Relaxed surfaces of Rb3Se17Y18Sn4 (C2/m)

Miller indices refer to the conventional cell with roughly a = 7.3 Å, b = 12.6 Å, c = 25.2 Å, beta = 95.5°. A slab's termination, or an adsorbate's site, needn't be the most stable one. Unless it was free, the lattice is the bulk crystal's, which may come from another functional.

A (001) slab with Rb2Se17Sn4Y18 beyond the crystal's formula (5 Rb, 34 Se, 8 Sn and 36 Y atoms), relaxed in r2SCAN:
83
Lattice="7.25 0 0 -3.6243 6.279 0 0 0 65.9609" pbc="T T F"
Rb 3.621 6.272 8.203
Se 1.215 2.104 10.364
Se 4.842 4.159 10.367
Se 1.182 6.273 10.367
Y 6.046 2.068 11.848
Y 2.42 4.191 11.831
Y -1.231 6.27 11.848
Se 3.617 2.09 13.653
Se 0.002 4.178 13.653
Sn 3.616 6.262 13.683
Y 4.79 0.021 15.4
Y 1.201 2.08 15.397
Y -2.377 4.159 15.4
Se 6.039 2.078 17.119
Sn 2.416 4.185 17.099
Se -1.219 6.269 17.119
Y 0.006 0.01 18.815
Y 3.625 2.064 18.785
Y -0.024 4.171 18.785
Se 1.201 2.08 20.462
Se 4.832 4.169 20.463
Se 1.195 6.269 20.463
Y 6.029 2.093 22.139
Y 2.396 4.149 22.112
Y -1.201 6.268 22.139
Se 3.613 2.084 23.799
Se -0.001 4.171 23.799
Sn 3.61 6.252 23.827
Y 4.769 0.012 25.519
Y 1.201 2.08 25.521
Y -2.374 4.136 25.519
Sn 2.414 4.181 27.229
Se 6.037 2.071 27.272
Se -1.224 6.264 27.272
Y 3.609 2.094 29.006
Y 0.01 4.172 29.006
Y 3.611 6.253 29.023
Se 1.194 2.068 30.563
Se 4.838 4.17 30.559
Se 1.193 6.275 30.559
Rb 6.032 2.079 32.98
Rb 2.408 4.171 32.98
Rb -1.215 6.263 32.98
Se 3.624 2.067 35.401
Se -0.021 4.172 35.401
Se 3.623 6.274 35.398
Y 1.206 2.089 36.938
Y 4.807 4.17 36.955
Y 1.208 6.248 36.955
Se 6.041 2.078 38.689
Sn 2.402 4.161 38.732
Se -1.22 6.271 38.689
Y 3.672 2.051 40.442
Y -0.06 4.206 40.442
Y 3.616 6.262 40.44
Sn 1.207 2.09 42.134
Se 4.818 4.171 42.162
Se 1.204 6.258 42.162
Y 6.018 2.074 43.822
Y 2.421 4.193 43.849
Y -1.213 6.249 43.822
Se 3.622 2.073 45.498
Se -0.015 4.173 45.498
Se 3.616 6.262 45.499
Y 1.185 2.053 47.146
Y 4.841 4.171 47.176
Y 1.192 6.277 47.176
Se 6.035 2.073 48.842
Se -1.222 6.264 48.842
Sn 2.401 4.157 48.862
Y 3.651 2.042 50.56
Y -0.057 4.183 50.56
Y 3.616 6.262 50.564
Sn 1.201 2.08 52.278
Se 4.815 4.164 52.308
Se 1.2 6.252 52.308
Y 6.048 2.072 54.112
Y 2.397 4.151 54.13
Y -1.229 6.274 54.112
Se 3.635 2.069 55.594
Se -0.025 4.183 55.594
Se 3.602 6.238 55.597
Rb 1.195 2.07 57.758

A (001) slab (6 Rb, 34 Se, 8 Sn and 36 Y atoms), relaxed in r2SCAN:
84
Lattice="7.2506 0 0 0 12.5569 0 0 0 40.9304" pbc="T T F"
Rb 0.007 0 8.174
Rb 7.248 4.183 8.162
Rb 7.248 8.373 8.162
Se 2.43 0 10.376
Se 6.029 2.105 10.369
Se 2.403 4.171 10.379
Se 6.045 6.278 10.366
Se 2.403 8.386 10.379
Se 6.029 10.452 10.369
Y 4.825 0 11.874
Y 1.213 2.072 11.899
Y 4.79 4.201 11.882
Y 1.235 6.278 11.878
Y 4.79 8.356 11.882
Y 1.213 10.485 11.899
Sn 7.226 0 13.694
Se 3.629 2.089 13.662
Se 7.24 4.192 13.663
Sn 3.615 6.278 13.701
Se 7.24 8.365 13.663
Se 3.629 10.468 13.662
Y 2.4 0 15.411
Y 6.042 2.144 15.415
Y 2.413 4.13 15.414
Y 6.039 6.278 15.412
Y 2.413 8.427 15.414
Y 6.042 10.413 15.415
Sn 4.836 0 17.106
Se 1.196 2.087 17.129
Se 4.822 4.191 17.128
Sn 1.218 6.278 17.107
Se 4.822 8.366 17.128
Se 1.196 10.47 17.129
Y 0.016 0 18.816
Y 3.604 2.104 18.794
Y 7.23 4.172 18.791
Y 3.644 6.278 18.823
Y 7.23 8.385 18.791
Y 3.604 10.453 18.794
Se 2.405 0 20.465
Se 6.033 2.098 20.465
Se 2.409 4.181 20.465
Se 6.036 6.278 20.466
Se 2.409 8.376 20.465
Se 6.033 10.459 20.465
Y 4.798 0 22.107
Y 1.211 2.106 22.14
Y 4.838 4.174 22.136
Y 1.175 6.278 22.115
Y 4.838 8.383 22.136
Y 1.211 10.451 22.14
Sn 7.224 0 23.823
Se 3.62 2.087 23.803
Se 7.246 4.191 23.801
Sn 3.606 6.278 23.825
Se 7.246 8.366 23.801
Se 3.62 10.47 23.803
Y 2.403 0 25.518
Y 6.028 2.149 25.516
Y 2.399 4.135 25.516
Y 6.041 6.278 25.519
Y 2.399 8.422 25.516
Y 6.028 10.408 25.516
Sn 4.827 0 27.23
Sn 1.215 6.278 27.237
Se 1.202 2.087 27.267
Se 4.813 4.19 27.269
Se 4.813 8.367 27.269
Se 1.202 10.47 27.267
Y 3.652 2.077 29.048
Y 7.229 4.206 29.031
Y 7.229 8.351 29.031
Y 3.652 10.479 29.048
Y 7.206 0 29.053
Y 3.616 6.278 29.057
Se 2.397 0 30.564
Se 6.039 2.108 30.551
Se 2.412 4.174 30.562
Se 6.012 6.278 30.554
Se 2.412 8.383 30.562
Se 6.039 10.449 30.551
Rb 1.193 2.095 32.768
Rb 1.184 6.278 32.756
Rb 1.193 10.462 32.768

A (001) slab (12 Rb, 68 Se, 16 Sn and 72 Y atoms), relaxed in r2SCAN:
168
Lattice="7.25 0 0 -0.0013 12.5581 0 0 0 65.9609" pbc="T T F"
Rb 7.13 0.492 8.04
Rb 7.149 7.953 8.041
Rb 3.603 10.481 8.077
Se 1.162 10.464 10.293
Se 4.805 0.007 10.373
Se 1.233 2.123 10.423
Se 4.874 4.173 10.37
Se 1.208 6.281 10.419
Se 4.822 8.392 10.369
Y 2.482 4.216 11.824
Y 2.381 0.021 11.888
Y 6.051 2.12 11.865
Y 6.014 6.245 11.865
Y 2.405 8.359 11.873
Y 6.034 10.49 11.901
Sn 7.234 0.016 13.694
Se 3.628 2.095 13.667
Se 0.008 4.19 13.672
Sn 3.619 6.3 13.695
Se -0.002 8.384 13.66
Se 3.608 10.469 13.656
Y 1.251 2.122 15.413
Y 4.828 4.198 15.405
Y 1.166 6.264 15.41
Y 4.876 8.404 15.413
Y 1.202 10.478 15.41
Y 4.786 12.532 15.416
Se 2.404 0.009 17.129
Sn 6.043 2.092 17.106
Se 2.418 4.202 17.126
Se 6.032 6.289 17.129
Sn 2.416 8.375 17.108
Se 6.038 10.48 17.13
Y 3.602 2.105 18.793
Y 0.005 4.212 18.79
Y 3.631 6.272 18.821
Y 7.226 8.391 18.796
Y 3.625 10.493 18.8
Y 0.004 12.544 18.823
Se 4.823 0.012 20.467
Se 1.204 2.109 20.469
Se 4.825 4.198 20.466
Se 1.196 6.288 20.467
Se 4.829 8.386 20.469
Se 1.201 10.478 20.468
Y 2.424 0.009 22.139
Y 6.02 2.129 22.115
Y 2.401 4.186 22.142
Y 6.047 6.288 22.141
Y 2.395 8.408 22.113
Y 6.024 10.466 22.137
Sn 7.234 0.026 23.828
Se 3.622 2.107 23.801
Se 7.236 4.194 23.802
Sn 3.608 6.306 23.828
Se 7.247 8.387 23.801
Se 3.611 10.473 23.802
Y 1.247 2.141 25.518
Y 4.824 4.199 25.52
Y 1.145 6.266 25.518
Y 4.871 8.419 25.518
Y 1.198 10.477 25.519
Y 4.769 12.546 25.517
Sn 6.037 2.098 27.23
Sn 2.412 8.377 27.23
Se 2.399 0.015 27.272
Se 2.411 4.207 27.273
Se 6.023 6.294 27.272
Se 6.035 10.486 27.272
Y 7.233 0.026 29.023
Y 3.633 2.106 29.007
Y 7.232 4.184 29.007
Y 3.608 6.305 29.023
Y 0.007 8.385 29.007
Y 3.606 10.463 29.007
Se 4.818 0.003 30.56
Se 1.212 2.108 30.56
Se 4.818 4.211 30.563
Se 1.192 6.282 30.56
Se 4.837 8.387 30.56
Se 1.192 10.49 30.563
Rb 2.409 0.016 32.98
Rb 6.033 2.108 32.98
Rb 2.406 4.2 32.98
Rb 6.033 6.295 32.98
Rb 2.407 8.387 32.98
Rb 6.031 10.479 32.981
Se 7.248 0.005 35.398
Se 3.603 2.108 35.401
Se 7.248 4.213 35.401
Se 3.622 6.284 35.398
Se 7.227 8.387 35.401
Se 3.622 10.492 35.401
Y 4.832 4.19 36.938
Y 1.206 10.469 36.938
Y 4.834 0.032 36.954
Y 1.182 2.11 36.954
Y 1.208 6.311 36.954
Y 4.807 8.389 36.954
Se 2.405 0.009 38.689
Sn 6.028 2.118 38.73
Se 2.417 4.201 38.688
Se 6.029 6.288 38.688
Sn 2.402 8.397 38.731
Se 6.04 10.481 38.689
Y 7.242 0.018 40.442
Y 3.568 2.076 40.443
Y 0.045 4.229 40.443
Y 3.616 6.296 40.441
Y 7.193 8.354 40.443
Y 3.669 10.507 40.444
Sn 4.832 4.189 42.133
Sn 1.206 10.469 42.133
Se 4.829 0.022 42.159
Se 1.193 2.109 42.16
Se 1.204 6.301 42.159
Se 4.818 8.388 42.16
Y 2.415 0.029 43.824
Y 6.045 2.087 43.848
Y 2.392 4.207 43.82
Y 6.039 6.309 43.819
Y 2.42 8.366 43.846
Y 6.016 10.486 43.822
Se 7.239 0.017 45.492
Se 3.61 2.11 45.492
Se 7.244 4.207 45.494
Se 3.615 6.297 45.495
Se 7.236 8.386 45.492
Se 3.617 10.483 45.494
Y 4.808 4.224 47.14
Y 1.185 10.509 47.138
Y 4.815 0.002 47.161
Y 1.214 2.105 47.165
Y 1.185 6.284 47.171
Y 4.838 8.39 47.168
Se 2.402 0.016 48.831
Se 2.408 4.206 48.832
Se 6.022 6.293 48.835
Se 6.036 10.486 48.832
Sn 6.023 2.12 48.853
Sn 2.397 8.403 48.855
Y 3.563 2.092 50.548
Y 7.189 8.373 50.548
Y 3.652 10.522 50.545
Y 7.238 0.017 50.551
Y 0.024 4.231 50.551
Y 3.611 6.298 50.556
Se 4.832 0.027 52.305
Se 1.191 2.112 52.301
Sn 4.82 4.195 52.265
Se 1.182 6.305 52.289
Se 4.812 8.4 52.294
Sn 1.205 10.48 52.267
Y 2.406 0.005 54.06
Y 6.034 2.136 54.088
Y 2.426 4.251 54.096
Y 5.958 6.28 54.137
Y 2.389 8.375 54.096
Y 6.059 10.474 54.073
Se 7.232 4.214 55.542
Se 7.207 8.372 55.538
Se 3.617 2.103 55.592
Se 3.565 6.322 55.591
Se 3.634 10.488 55.588
Se 0.028 0.031 55.668
Rb 4.836 0.015 57.884
Rb 1.291 2.542 57.92
Rb 1.31 10.003 57.921

A (001) slab with Rb beyond the crystal's formula (7 Rb, 34 Se, 8 Sn and 36 Y atoms), relaxed in r2SCAN:
85
Lattice="7.25 0 0 -3.6243 6.279 0 0 0 65.9609" pbc="T T F"
Rb 3.619 2.078 8.116
Rb -0.009 4.173 8.116
Se 1.207 2.09 10.368
Se 4.833 4.166 10.373
Se 1.192 6.268 10.373
Y 6.045 2.062 11.917
Y 2.419 4.19 11.901
Y -1.236 6.267 11.917
Se 3.615 2.089 13.661
Se 0.002 4.175 13.661
Sn 3.613 6.258 13.702
Y 4.775 0.024 15.412
Y 1.202 2.081 15.409
Y -2.366 4.148 15.412
Se 6.04 2.075 17.131
Sn 2.418 4.188 17.104
Se -1.222 6.268 17.131
Y 0.006 0.011 18.814
Y 3.623 2.067 18.786
Y -0.021 4.171 18.786
Se 1.201 2.08 20.469
Se 4.834 4.169 20.469
Se 1.194 6.271 20.469
Y 2.396 4.149 22.122
Y 6.029 2.094 22.151
Y -1.201 6.268 22.151
Se 3.613 2.085 23.805
Se 0 4.172 23.805
Sn 3.61 6.252 23.833
Y 4.768 0.012 25.523
Y 1.201 2.08 25.525
Y -2.373 4.136 25.523
Sn 2.414 4.181 27.232
Se 6.037 2.071 27.276
Se -1.225 6.264 27.276
Y 3.608 2.094 29.009
Y 0.01 4.172 29.009
Y 3.61 6.253 29.025
Se 1.194 2.068 30.565
Se 4.838 4.17 30.561
Se 1.193 6.275 30.561
Rb 6.031 2.079 32.98
Rb 2.408 4.171 32.98
Rb -1.215 6.263 32.98
Se 3.624 2.067 35.4
Se -0.021 4.172 35.4
Se 3.623 6.274 35.395
Y 1.206 2.089 36.935
Y 4.807 4.17 36.952
Y 1.209 6.248 36.952
Se 6.041 2.078 38.685
Sn 2.402 4.16 38.729
Se -1.221 6.271 38.685
Y 3.673 2.05 40.438
Y -0.06 4.206 40.438
Y 3.616 6.262 40.435
Sn 1.207 2.09 42.128
Se 4.817 4.17 42.156
Se 1.204 6.257 42.156
Y 6.018 2.073 43.81
Y 2.421 4.192 43.839
Y -1.213 6.248 43.81
Se 3.623 2.071 45.492
Se -0.017 4.173 45.492
Se 3.616 6.262 45.492
Y 1.185 2.052 47.147
Y 4.838 4.171 47.175
Y 1.193 6.275 47.175
Se 6.039 2.074 48.83
Se -1.223 6.267 48.83
Sn 2.399 4.154 48.857
Y 3.666 2.039 50.549
Y -0.067 4.194 50.549
Y 3.615 6.261 50.552
Sn 1.203 2.084 52.259
Se 4.815 4.167 52.3
Se 1.202 6.253 52.3
Y 2.396 0.001 54.044
Y -1.197 2.075 54.044
Y 2.397 4.152 54.06
Se 3.625 2.074 55.588
Se -0.016 4.176 55.588
Se 3.61 6.252 55.593
Rb 4.826 4.169 57.845
Rb 1.198 6.264 57.845

A (001) slab with Rb2Se34Sn8Y36 beyond the crystal's formula (8 Rb, 68 Se, 16 Sn and 72 Y atoms), relaxed in r2SCAN:
164
Lattice="7.25 0 0 -0.0013 12.5581 0 0 0 65.9609" pbc="T T F"
Rb 7.234 0.005 8.084
Se 4.82 0.004 10.392
Se 1.21 2.084 10.387
Se 4.85 4.151 10.366
Se 1.197 6.282 10.359
Se 4.852 8.418 10.369
Se 1.207 10.484 10.383
Y 2.439 4.229 11.732
Y 6.014 6.284 11.713
Y 2.437 8.34 11.714
Y 2.401 0.005 11.832
Y 6.042 2.1 11.803
Y 6.044 10.47 11.819
Sn 7.242 0.012 13.696
Se 3.626 2.1 13.676
Se 0.003 4.19 13.666
Sn 3.628 6.291 13.659
Se 0.01 8.378 13.666
Se 3.618 10.466 13.677
Y 1.238 2.119 15.387
Y 4.834 4.201 15.371
Y 1.188 6.269 15.365
Y 4.864 8.384 15.375
Y 1.205 10.469 15.382
Y 4.805 12.543 15.395
Se 2.407 0.009 17.126
Sn 6.041 2.101 17.105
Se 2.418 4.202 17.118
Se 6.041 6.289 17.117
Sn 2.42 8.372 17.103
Se 6.039 10.474 17.123
Y 3.605 2.107 18.802
Y 0.006 4.212 18.801
Y 3.633 6.273 18.831
Y 7.231 8.386 18.799
Y 3.627 10.489 18.803
Y 0.001 12.555 18.835
Se 4.824 0.01 20.466
Se 1.205 2.108 20.468
Se 4.827 4.2 20.466
Se 1.201 6.29 20.465
Se 4.831 8.385 20.468
Se 1.2 10.478 20.465
Y 2.423 0.011 22.132
Y 6.021 2.127 22.108
Y 2.402 4.187 22.132
Y 6.049 6.29 22.133
Y 2.397 8.407 22.109
Y 6.024 10.466 22.132
Sn 7.234 0.025 23.826
Se 3.622 2.107 23.8
Se 7.237 4.194 23.801
Sn 3.61 6.305 23.826
Se 7.247 8.387 23.799
Se 3.611 10.474 23.801
Y 1.246 2.139 25.52
Y 4.824 4.199 25.52
Y 1.147 6.267 25.518
Y 4.871 8.418 25.52
Y 1.198 10.477 25.52
Y 4.771 12.546 25.518
Sn 6.037 2.098 27.231
Sn 2.412 8.378 27.231
Se 2.399 0.015 27.272
Se 2.411 4.207 27.271
Se 6.023 6.294 27.272
Se 6.035 10.486 27.271
Y 7.233 0.026 29.024
Y 3.632 2.107 29.008
Y 7.232 4.185 29.007
Y 3.608 6.306 29.024
Y 0.006 8.385 29.007
Y 3.606 10.464 29.007
Se 4.818 0.004 30.56
Se 1.212 2.108 30.561
Se 4.818 4.211 30.563
Se 1.192 6.283 30.56
Se 4.836 8.387 30.561
Se 1.192 10.49 30.563
Rb 2.409 0.016 32.98
Rb 6.033 2.108 32.981
Rb 2.406 4.2 32.981
Rb 6.033 6.295 32.98
Rb 2.407 8.387 32.98
Rb 6.031 10.479 32.98
Se 7.248 0.005 35.398
Se 3.604 2.108 35.4
Se 7.248 4.213 35.4
Se 3.622 6.284 35.398
Se 7.228 8.387 35.4
Se 3.622 10.492 35.4
Y 4.832 4.19 36.937
Y 1.207 10.469 36.937
Y 4.834 0.031 36.954
Y 1.183 2.11 36.954
Y 1.208 6.31 36.954
Y 4.808 8.389 36.953
Se 2.405 0.009 38.69
Sn 6.028 2.118 38.73
Se 2.416 4.202 38.689
Se 6.029 6.289 38.69
Sn 2.402 8.397 38.73
Se 6.041 10.48 38.689
Y 7.242 0.018 40.441
Y 3.569 2.077 40.441
Y 0.043 4.228 40.443
Y 3.616 6.296 40.441
Y 7.194 8.356 40.441
Y 3.667 10.507 40.443
Sn 4.83 4.19 42.135
Sn 1.205 10.47 42.134
Se 4.829 0.021 42.16
Se 1.193 2.108 42.162
Se 1.203 6.301 42.16
Se 4.818 8.388 42.161
Y 2.416 0.029 43.829
Y 2.391 4.205 43.828
Y 6.038 6.308 43.829
Y 6.017 10.484 43.829
Y 6.043 2.088 43.852
Y 2.419 8.368 43.853
Se 7.24 0.017 45.496
Se 3.609 2.11 45.493
Se 7.239 4.205 45.496
Se 3.612 6.295 45.495
Se 7.235 8.387 45.493
Se 3.616 10.485 45.495
Y 4.807 4.222 47.13
Y 1.188 10.498 47.126
Y 4.812 0.006 47.158
Y 1.209 2.109 47.162
Y 1.184 6.283 47.159
Y 4.835 8.388 47.159
Se 2.401 0.021 48.838
Se 2.399 4.207 48.844
Se 6.021 6.293 48.843
Se 6.033 10.486 48.835
Sn 6.019 2.123 48.858
Sn 2.399 8.394 48.856
Y 7.235 0.026 50.579
Y 3.576 2.111 50.586
Y 0.002 4.226 50.596
Y 3.605 6.294 50.59
Y 7.201 8.376 50.574
Y 3.634 10.51 50.566
Se 4.822 0.029 52.284
Se 1.18 2.117 52.295
Sn 4.812 4.204 52.302
Se 1.187 6.305 52.294
Se 4.814 8.395 52.285
Sn 1.197 10.483 52.265
Y 2.396 0.025 54.142
Y 6.039 10.491 54.129
Y 6.003 2.155 54.246
Y 2.426 4.211 54.248
Y 6.001 6.266 54.229
Y 2.397 8.395 54.158
Se 7.232 0.011 55.578
Se 3.588 2.077 55.592
Se 7.243 4.213 55.602
Se 3.59 6.344 55.595
Se 7.23 8.411 55.574
Se 3.62 10.492 55.569
Rb 1.206 10.49 57.877

A (001) slab with Rb4 beyond the crystal's formula (10 Rb, 34 Se, 8 Sn and 36 Y atoms), relaxed in r2SCAN:
88
Lattice="7.25 0 0 -0.0013 12.5581 0 0 0 40.9304" pbc="T T F"
Rb 7.246 0.006 8.004
Rb 3.615 2.245 8.04
Rb 3.616 10.329 8.039
Rb 7.236 4.305 8.107
Rb 7.232 8.266 8.107
Se 4.802 0.007 10.329
Se 1.205 2.119 10.348
Se 1.203 10.451 10.345
Se 4.841 4.195 10.382
Se 1.208 6.285 10.398
Se 4.84 8.377 10.385
Y 2.399 0.008 11.927
Y 6.035 2.092 11.915
Y 2.43 4.212 11.934
Y 6.023 6.287 11.938
Y 2.428 8.364 11.918
Y 6.035 10.483 11.931
Sn 7.241 0.015 13.69
Se 3.627 2.095 13.657
Se 7.247 4.182 13.665
Sn 3.618 6.295 13.713
Se 0.007 8.382 13.665
Se 3.614 10.468 13.657
Y 1.261 2.122 15.409
Y 4.832 4.187 15.408
Y 1.152 6.252 15.413
Y 4.884 8.413 15.409
Y 1.205 10.476 15.407
Y 4.781 12.531 15.405
Se 2.409 0.006 17.128
Sn 6.048 2.084 17.103
Se 2.418 4.198 17.13
Se 6.03 6.286 17.132
Sn 2.42 8.367 17.103
Se 6.044 10.479 17.13
Y 3.608 2.101 18.787
Y 0.004 4.202 18.789
Y 3.634 6.264 18.815
Y 7.232 8.383 18.79
Y 3.628 10.487 18.79
Y 0.009 12.542 18.814
Se 4.826 0.005 20.465
Se 1.21 2.103 20.467
Se 4.829 4.194 20.465
Se 1.197 6.284 20.463
Se 4.831 8.382 20.465
Se 1.203 10.473 20.465
Y 2.425 0.004 22.141
Y 6.023 2.123 22.116
Y 2.403 4.185 22.142
Y 6.049 6.286 22.143
Y 2.396 8.403 22.117
Y 6.028 10.459 22.141
Sn 7.237 0.02 23.828
Se 3.627 2.101 23.798
Se 7.239 4.189 23.801
Sn 3.609 6.303 23.827
Se 7.248 8.382 23.802
Se 3.612 10.467 23.8
Y 1.255 2.135 25.518
Y 4.825 4.2 25.522
Y 1.146 6.265 25.521
Y 4.874 8.414 25.525
Y 1.201 10.469 25.523
Y 4.771 12.532 25.521
Sn 6.039 2.092 27.218
Sn 2.416 8.372 27.241
Se 2.4 0.005 27.265
Se 2.41 4.206 27.266
Se 6.03 6.292 27.273
Se 6.042 10.477 27.273
Y 7.229 0.024 29.013
Y 3.634 2.1 28.993
Y 7.227 4.175 28.997
Y 3.622 6.296 29.015
Y 0.008 8.379 29.003
Y 3.621 10.462 29
Se 4.817 0.01 30.546
Se 1.199 2.102 30.532
Se 4.816 4.192 30.549
Se 1.202 6.268 30.582
Se 4.855 8.381 30.602
Se 1.203 10.494 30.585
Rb 2.425 0.121 32.824
Rb 2.421 4.083 32.824
Rb 6.042 6.143 32.891
Rb 2.411 8.381 32.926
Rb 6.04 10.617 32.891
